Relaxed surfaces of HfNbC2 (P4/mmm)

Miller indices refer to the conventional cell with roughly a = 3.2 Å, c = 4.6 Å. A slab's termination, or an adsorbate's site, needn't be the most stable one. Unless it was free, the lattice is the bulk crystal's, which may come from another functional.

A (110) slab (12 C, 6 Hf and 6 Nb atoms), relaxed in r2SCAN:
24
Lattice="4.5429 0 0 0 4.5616 0 0 0 26.404" pbc="T T F"
Hf 0 0 7.541
C 2.271 0 7.5
C 0 2.281 7.48
Nb 2.271 2.281 7.672
C 0 0 9.745
Nb 2.271 0 9.804
Hf 0 2.281 9.81
C 2.271 2.281 9.757
Nb 2.271 2.281 12.019
Hf 0 0 12.068
C 2.271 0 12.069
C 0 2.281 12.064
C 0 0 14.34
Hf 0 2.281 14.336
C 2.271 2.281 14.335
Nb 2.271 0 14.385
Hf 0 0 16.594
C 2.271 0 16.647
Nb 2.271 2.281 16.6
C 0 2.281 16.659
Nb 2.271 0 18.732
C 0 0 18.924
Hf 0 2.281 18.863
C 2.271 2.281 18.904
